Relaxed structures: amorphous Co71B24Ta5

A learned potential made each cell by melting and quenching, and DFT then relaxed it at 0 K.

A cell of the glass, with its volume free (24 B, 71 Co and 5 Ta atoms), relaxed in r2SCAN:
100
Lattice="9.9494 0 0 0 9.9494 0 0 0 9.9494" pbc="T T T"
Ta 3.368 8.579 0.078
Ta 7.466 2.383 0.179
Co 7.378 6.912 0.338
Co 5.33 1.077 0.525
B 1.764 5.119 0.549
Co 2.273 1.339 0.662
Co 9.316 8.321 0.668
Co 5.023 3.563 0.948
B 6.049 9.2 0.955
B 0.403 2.36 1.164
Co 8.331 4.847 1.18
B 5.814 5.527 1.169
Co 1.405 7.001 1.244
Co 3.584 5.876 1.328
Co 5.337 7.48 1.524
Co 2.597 3.534 1.622
Co 1.194 9.353 1.651
B 7.006 0.534 1.768
Co 9.11 0.67 1.79
B 3.08 0.152 2.057
Co 0.483 4.336 2.156
Co 7.569 8.604 2.197
Co 9.38 6.742 2.395
Co 6.604 4.146 2.534
Co 3.177 8.055 2.55
Co 6.093 2.01 2.606
Co 8.608 2.77 2.584
Co 5.039 9.619 2.685
Co 1.157 1.765 2.918
Co 3.722 1.887 2.891
Co 6.928 6.417 2.87
Co 4.152 4.458 3.115
B 1.299 7.894 3.262
Co 2.104 5.893 3.356
Co 4.559 6.74 3.699
Co 9.788 9.229 3.71
Co 7.583 0.492 3.804
B 9.402 1.258 3.914
Co 8.493 4.934 3.897
B 8.325 7.761 3.924
Co 2.334 9.757 3.925
B 5.068 3.033 4.128
B 0.514 4.973 4.202
Co 6.464 8.353 4.355
Co 5.454 1.12 4.648
Ta 2.3 3.442 4.624
Co 5.941 4.92 4.643
Co 7.216 2.899 4.68
Co 9.762 3.073 4.673
Co 0.043 6.969 4.729
Co 2.369 7.523 5.078
Ta 4.323 8.901 5.321
Co 0.998 1.013 5.419
Co 7.587 6.52 5.437
Co 3.321 1.347 5.455
Co 3.736 5.359 5.508
B 1.622 5.661 5.469
B 5.471 6.746 5.512
B 0.885 8.873 5.551
B 6.768 9.845 5.735
Co 8.576 8.786 5.843
Co 8.614 1.341 5.906
B 7.56 4.557 5.89
Co 4.975 3.061 6.15
B 6.621 1.669 6.196
Co 9.658 4.987 6.156
B 9.054 6.975 6.656
Co 6.222 8.069 6.823
Co 5.207 0.586 7.043
Co 2.418 9.29 7.041
Co 0.225 2.832 7.058
Co 5.78 5.338 7.079
Co 1.012 7.193 7.063
Co 3.67 6.989 7.245
Co 7.373 3.15 7.294
B 3.911 4.398 7.332
Co 1.906 4.831 7.312
Co 0.121 0.036 7.408
Ta 2.547 2.272 7.646
Co 7.469 0.305 7.696
B 4.338 8.838 7.743
Co 8.097 5.648 7.783
B 8.756 1.82 8.051
Co 8.47 8.059 8.306
B 6.615 6.809 8.412
Co 5.206 2.95 8.499
Co 3.852 0.636 8.792
B 1.85 0.251 8.909
Co 9.046 3.853 8.928
Co 5.822 8.648 9.05
Co 2.304 6.472 9.058
Co 0.952 8.445 9.076
Co 3.365 4.36 9.272
Co 4.86 6.345 9.332
Co 6.618 4.686 9.362
Co 0.04 1.143 9.479
Co 9.82 6.088 9.514
Co 1.156 3.465 9.61
B 3.703 2.443 9.851
Co 7.734 9.837 9.911

A cell of the glass, with its volume free (24 B, 71 Co and 5 Ta atoms), relaxed in r2SCAN:
100
Lattice="9.9202 0 0 0 9.9202 0 0 0 9.9202" pbc="T T T"
Co 2.79 6.808 0.031
Ta 6.093 8.381 0.181
Co 1.42 1.153 0.532
B 2.606 9.236 0.593
Co 6.302 1.63 0.738
Co 3.687 4.684 0.692
Co 8.855 1.967 0.773
Co 8.794 4.829 0.805
Co 6.246 5.247 1.018
B 7.643 0.076 1.115
Co 3.926 0.873 1.122
B 4.693 2.933 1.103
B 7.613 6.78 1.136
B 4.597 6.498 1.163
Co 1.313 5.168 1.422
Co 2.308 2.98 1.648
B 0.174 3.413 1.588
Co 1.505 7.781 1.613
Co 9.752 9.672 1.574
Co 3.98 8.347 1.757
Co 9.459 6.824 1.998
Ta 7.309 3.324 2.311
Co 7.888 8.438 2.384
Co 2.116 0.009 2.472
B 7.812 5.626 2.52
Co 5.805 9.625 2.525
Co 4.783 4.365 2.761
Co 3.254 6.305 2.779
Co 7.784 0.945 2.919
Co 5.244 1.965 2.862
Ta 5.995 6.944 3.031
Co 9.389 4.544 3.23
B 3.985 0.078 3.271
Ta 0.357 1.805 3.266
B 2.681 8.24 3.386
Co 3.046 1.93 3.531
Co 2.382 4.215 3.661
Co 1.084 6.234 3.662
Ta 0.363 8.778 3.938
Co 8.431 6.74 4.245
B 6.368 2.55 4.397
Co 4.611 8.422 4.529
Co 6.905 4.724 4.601
Co 6.961 9.126 4.569
B 8.614 0.551 4.679
Co 4.571 5.759 4.737
Co 8.321 2.649 4.777
Co 4.496 3.349 4.829
Co 2.582 9.862 4.863
Co 5.053 0.914 5.085
Co 2.637 7.255 5.128
Co 0.559 3.834 5.239
B 8.869 5.029 5.228
Co 2.266 2.277 5.68
Co 0.182 1.096 5.842
Co 0.534 6.586 5.82
Co 6.543 7.066 5.764
Co 2.664 4.864 5.926
Co 8.785 8.538 5.855
Co 6.349 2.919 6.402
Co 7.469 0.729 6.451
B 4.703 4.544 6.467
B 3.455 8.518 6.451
Co 1.348 8.908 6.594
Co 8.494 3.905 6.842
Co 4.334 6.688 6.86
Co 5.446 9.024 6.873
B 5.509 1.158 7.036
B 0.463 2.855 7.012
Co 8.591 6.287 6.987
Co 3.383 0.449 7.107
Co 4.052 2.691 7.147
Co 6.38 5.146 7.314
Co 0.813 4.853 7.538
B 2.064 3.232 7.716
Co 2.066 6.925 7.668
B 9.886 7.705 7.724
Co 7.554 8.313 7.782
Co 9.401 9.676 7.751
B 5.994 7.187 7.85
Co 1.365 1.313 8.033
Co 8.888 2.011 8.121
Co 3.363 4.792 8.152
B 6.625 1.958 8.296
B 8.952 4.914 8.593
Co 3.818 8.525 8.736
Co 5.018 0.776 8.871
Co 7.529 0.367 9.074
Co 5.294 3.498 9.105
Co 4.974 6.125 9.123
Co 7.497 6.26 9.134
Co 1.23 8.817 9.135
B 2.931 0.455 9.15
Co 7.52 3.624 9.175
Co 3.12 2.542 9.37
B 1.848 5.057 9.37
Co 0.256 6.407 9.372
B 9.709 0.59 9.47
Co 0.622 3.358 9.498
Co 8.797 8.288 9.862

A cell of the glass, with its volume free (24 B, 71 Co and 5 Ta atoms), relaxed in r2SCAN:
100
Lattice="9.9579 0 0 0 9.9579 0 0 0 9.9579" pbc="T T T"
Co 1.896 0.986 0.087
Ta 9.158 4.578 0.14
Co 8.533 7.257 0.126
B 3.503 9.82 0.111
Co 6.478 5.164 0.251
B 4.94 6.594 0.544
Co 7.544 2.799 0.822
Co 4.163 1.637 0.912
Co 2.033 3.467 0.983
Co 1.966 8.699 0.983
B 5.539 3.157 1.061
Co 4.142 4.802 1.144
Co 7.665 0.447 1.211
Co 9.838 1.898 1.185
Co 6.616 8.163 1.262
Co 0.523 6.983 1.676
Co 3.286 6.94 1.943
Co 4.212 9.207 1.868
Co 8.178 6.179 2.175
Co 0.368 9.876 2.154
Co 8.592 8.514 2.348
Co 5.696 6.622 2.396
B 8.255 2.109 2.541
Co 9.355 3.824 2.508
Co 2.41 1.118 2.556
Co 1.972 5.049 2.645
Co 6.115 1.809 2.684
Ta 6.747 4.256 2.737
Co 3.927 3.109 2.866
B 0.078 5.623 3.08
B 4.357 1.028 3.153
B 1.882 3.014 3.201
Co 6.072 9.307 3.238
B 4.418 7.799 3.443
Co 1.785 8.126 3.467
Co 4.293 5.369 3.599
Co 7.976 0.521 3.68
B 9.696 7.284 3.658
Co 0.282 1.715 3.802
B 1.643 0.101 4.175
Co 3.623 9.489 4.211
Co 7.727 7.71 4.347
Co 8.595 5.395 4.442
Co 8.081 2.875 4.463
Co 0.568 3.968 4.507
Co 9.799 9.219 4.545
Co 5.376 3.349 4.716
Co 6.272 5.946 4.686
Co 1.191 6.267 4.743
Co 2.8 4.405 4.95
Co 3.415 7.032 5.037
Co 5.551 0.922 5.176
Ta 2.92 1.858 5.245
Co 5.491 8.291 5.225
B 8.99 1.028 5.355
B 0.833 0.849 5.648
Co 7.62 9.431 5.885
Co 9.72 7.522 6.104
B 4.129 9.667 6.107
Co 7.253 4.338 6.247
Co 4.677 5.101 6.213
B 8.022 6.372 6.163
Co 1.988 9.147 6.153
Co 9.774 2.627 6.316
B 1.47 3.782 6.399
Co 7.443 1.795 6.5
Co 9.723 5.101 6.505
Co 5.398 2.801 6.924
Co 6.136 6.79 6.867
Ta 2.221 6.057 7.136
Co 9.617 0.152 7.16
Co 3.204 3.597 7.334
Co 4.024 7.922 7.271
Co 5.917 9.365 7.411
Co 1.573 1.651 7.588
B 8.832 3.892 7.764
Co 8.156 8.17 7.825
B 5.902 4.77 7.959
B 0.234 8.352 7.958
Ta 4.01 0.987 8.077
Co 7.836 5.723 8.185
Co 1.04 4.082 8.414
Co 7.087 3.291 8.531
Co 0.126 6.415 8.45
Co 1.995 9.073 8.538
Co 4.344 5.775 8.635
Co 7.387 0.794 8.679
Co 9.208 2.132 8.686
B 2.66 2.681 9.098
Co 6.158 7.427 9.061
Co 4.709 3.405 9.204
B 2.922 4.473 9.207
B 0.891 2.543 9.576
Co 3.819 7.936 9.571
B 7.503 9.001 9.565
B 0.612 7.829 9.715
Co 9.544 9.619 9.671
B 5.997 1.835 9.8
Co 2.01 6.151 9.935
Co 5.548 9.762 9.855

A cell of the glass, with its volume free (24 B, 71 Co and 5 Ta atoms), relaxed in r2SCAN:
100
Lattice="9.9371 0 0 0 9.9371 0 0 0 9.9371" pbc="T T T"
Co 0.14 7.301 0.006
Co 4.65 7.26 0.048
Co 6.325 9.138 0.023
Co 7.428 6.875 0.218
Co 1.298 5.327 0.714
Co 4.15 9.562 0.767
Co 0.687 9.651 0.806
B 1.032 1.703 0.919
Co 8.176 0.896 1.02
Co 5.947 1.703 1.045
Co 9.672 3.294 1.242
B 5.71 5.968 1.337
Co 7.244 4.529 1.44
B 2.423 8.89 1.428
Co 4.757 4.104 1.544
B 7.69 2.604 1.935
Co 2.326 3.279 1.878
B 6.575 9.752 1.938
B 4.207 2.163 1.968
Co 3.675 6.253 2.04
Co 1.376 7.333 1.986
Co 2.55 0.894 2.073
Co 9.149 5.949 2.059
Co 5.726 7.894 2.127
B 7.193 6.499 2.21
Ta 8.614 8.498 2.251
Co 9.708 1.256 2.712
Co 4.894 0.39 2.89
Co 1.15 5.059 3.112
B 0.574 3.011 3.239
Co 3.481 8.482 3.162
Co 6.056 2.979 3.32
Co 8.633 3.737 3.328
Co 1.237 9.316 3.267
Co 7.305 0.986 3.432
Co 5.855 5.365 3.45
B 2.363 6.665 3.623
Co 3.668 4.539 3.786
Co 3.659 2.217 3.86
B 2.028 3.452 4.065
Co 7.808 6.388 4.138
B 2.985 0.282 4.325
B 9.5 5.398 4.269
Co 0.361 7.301 4.307
Co 6.088 8.589 4.336
Co 1.415 1.561 4.493
Co 4.189 6.697 4.649
B 8.182 8.239 4.574
Co 9.342 9.714 4.564
Co 5.025 0.889 5.099
Co 8.908 1.926 5.125
B 2.337 7.553 5.212
B 7.428 9.85 5.226
Co 0.388 3.793 5.259
Co 2.005 5.595 5.351
Co 5.192 3.367 5.508
Ta 7.688 4.203 5.536
Co 3.847 8.828 5.678
Co 1.351 9.282 5.752
B 3.887 4.962 5.89
Co 2.751 3.266 5.959
Co 6.869 1.693 6.097
B 5.436 7.599 6.054
B 9.517 8.154 6.093
Co 9.463 5.933 6.211
Co 7.444 7.574 6.226
Co 5.78 5.624 6.267
Co 3 0.86 6.545
Co 6.039 9.478 6.738
Ta 0.779 1.787 6.981
Co 1.278 7.303 7.048
Co 8.631 9.915 6.98
B 8.338 2.046 7.458
Ta 3.715 6.749 7.491
B 2.562 8.95 7.512
Co 4.789 1.779 7.563
Co 6.589 3.46 7.607
Co 9.224 3.752 7.7
Co 4.272 4.098 7.741
Ta 1.509 4.797 7.692
B 2.807 2.612 7.945
Co 7.641 5.546 7.917
Co 8.933 7.437 8.01
B 7.323 8.807 8.13
Co 6.066 7.298 8.152
Co 4.358 9.23 8.308
Co 0.682 9.276 8.256
Co 6.971 1.021 8.565
Co 2.38 0.75 9.135
Co 9.558 1.489 9.163
B 5.682 2.738 9.24
Co 5.76 5.069 9.342
B 5.013 0.922 9.353
Co 1.421 3.107 9.439
Co 2.399 7.952 9.525
Co 8.658 9.176 9.517
Co 7.728 3.074 9.637
Co 9.142 5.113 9.643
Co 3.33 5.109 9.722
Co 3.81 2.56 9.858
